Relaxed surfaces of CsSrFe4As4 (P4/mmm)

Miller indices refer to the conventional cell with roughly a = 3.9 Å, c = 13.5 Å. A slab's termination, or an adsorbate's site, needn't be the most stable one. Unless it was free, the lattice is the bulk crystal's, which may come from another functional.

A (001) slab with H added as an adsorbate (8 As, 2 Cs, 8 Fe, 1 H and 2 Sr atoms, net moment 0.2 μB), relaxed in RPBE with the first 17 atoms held:
21
Lattice="5.6243 0 0 0 5.7204 0 0 0 30.3549" pbc="T T F"
Cs 2.812 2.86 7.323
As 2.812 0 9.491
As 0 2.86 9.46
Fe 1.388 1.427 10.823
Fe 4.236 1.427 10.823
Fe 1.388 4.293 10.823
Fe 4.237 4.293 10.823
As 0 0 12.198
As 2.812 2.86 12.165
Sr 2.812 0 13.923
Sr 0 2.86 13.932
As 0 0 15.689
As 2.812 2.86 15.657
Fe 1.424 1.433 17.032
Fe 4.2 1.433 17.032
Fe 1.424 4.287 17.032
Fe 4.2 4.287 17.032
H 2.812 3.733 17.865
As 2.812 0.096 18.42
As 0 2.854 18.37
Cs 0 0.006 20.555

A (001) slab with H added as an adsorbate (8 As, 2 Cs, 8 Fe, 1 H and 2 Sr atoms), relaxed in RPBE with the first 17 atoms held:
21
Lattice="5.6243 0 0 0 5.7204 0 0 0 30.3549" pbc="T T F"
Cs 2.812 2.86 7.323
As 2.812 0 9.491
As 0 2.86 9.46
Fe 1.388 1.427 10.823
Fe 4.236 1.427 10.823
Fe 1.388 4.293 10.823
Fe 4.237 4.293 10.823
As 0 0 12.198
As 2.812 2.86 12.165
Sr 2.812 0 13.923
Sr 0 2.86 13.932
As 0 0 15.689
As 2.812 2.86 15.657
Fe 1.424 1.433 17.032
Fe 4.2 1.433 17.032
Fe 1.424 4.287 17.032
Fe 4.2 4.287 17.032
H 3.963 2.86 17.999
As 2.815 0 18.394
As 0.189 2.86 18.466
Cs 0.001 0 20.571

A (001) slab with H added as an adsorbate (8 As, 2 Cs, 8 Fe, 1 H and 2 Sr atoms), relaxed in RPBE with the first 17 atoms held:
21
Lattice="5.6243 0 0 0 5.7204 0 0 0 30.3549" pbc="T T F"
Cs 2.812 2.86 7.323
As 2.812 0 9.491
As 0 2.86 9.46
Fe 1.388 1.427 10.823
Fe 4.236 1.427 10.823
Fe 1.388 4.293 10.823
Fe 4.237 4.293 10.823
As 0 0 12.198
As 2.812 2.86 12.165
Sr 2.812 0 13.923
Sr 0 2.86 13.932
As 0 0 15.689
As 2.812 2.86 15.657
Fe 1.424 1.433 17.032
Fe 4.2 1.433 17.032
Fe 1.424 4.287 17.032
Fe 4.2 4.287 17.032
As 0 2.86 18.28
As 2.812 0 18.396
H 5.621 2.86 19.883
Cs 0.002 0 20.562

A (001) slab with N added as an adsorbate (8 As, 2 Cs, 8 Fe, 1 N and 2 Sr atoms, net moment 0.3 μB), relaxed in RPBE with the first 17 atoms held:
21
Lattice="5.6243 0 0 0 5.7204 0 0 0 30.3549" pbc="T T F"
Cs 2.812 2.86 7.323
As 2.812 0 9.491
As 0 2.86 9.46
Fe 1.388 1.427 10.823
Fe 4.236 1.427 10.823
Fe 1.388 4.293 10.823
Fe 4.237 4.293 10.823
As 0 0 12.198
As 2.812 2.86 12.165
Sr 2.812 0 13.923
Sr 0 2.86 13.932
As 0 0 15.689
As 2.812 2.86 15.657
Fe 1.424 1.433 17.032
Fe 4.2 1.433 17.032
Fe 1.424 4.287 17.032
Fe 4.2 4.287 17.032
N 2.812 5.442 17.698
As 0 2.856 18.369
As 2.812 1.145 18.964
Cs 0 5.565 20.64

A (001) slab with N added as an adsorbate (8 As, 2 Cs, 8 Fe, 1 N and 2 Sr atoms), relaxed in RPBE with the first 17 atoms held:
21
Lattice="5.6243 0 0 0 5.7204 0 0 0 30.3549" pbc="T T F"
Cs 2.812 2.86 7.323
As 2.812 0 9.491
As 0 2.86 9.46
Fe 1.388 1.427 10.823
Fe 4.236 1.427 10.823
Fe 1.388 4.293 10.823
Fe 4.237 4.293 10.823
As 0 0 12.198
As 2.812 2.86 12.165
Sr 2.812 0 13.923
Sr 0 2.86 13.932
As 0 0 15.689
As 2.812 2.86 15.657
Fe 1.424 1.433 17.032
Fe 4.2 1.433 17.032
Fe 1.424 4.287 17.032
Fe 4.2 4.287 17.032
N 2.816 2.86 17.615
As 2.812 0 18.414
As 0.001 2.86 18.381
Cs 0 0 20.545

A (001) slab (8 As, 2 Cs, 8 Fe and 2 Sr atoms), relaxed in RPBE with the first 17 atoms held:
20
Lattice="5.6243 0 0 0 5.7204 0 0 0 30.3549" pbc="T T F"
Cs 2.812 2.86 7.323
As 2.812 0 9.491
As 0 2.86 9.46
Fe 1.388 1.427 10.823
Fe 4.236 1.427 10.823
Fe 1.388 4.293 10.823
Fe 4.237 4.293 10.823
As 0 0 12.198
As 2.812 2.86 12.165
Sr 2.812 0 13.923
Sr 0 2.86 13.932
As 0 0 15.689
As 2.812 2.86 15.657
Fe 1.424 1.433 17.032
Fe 4.2 1.433 17.032
Fe 1.424 4.287 17.032
Fe 4.2 4.287 17.032
As 0 2.857 18.369
As 2.812 5.718 18.399
Cs 0 5.703 20.526
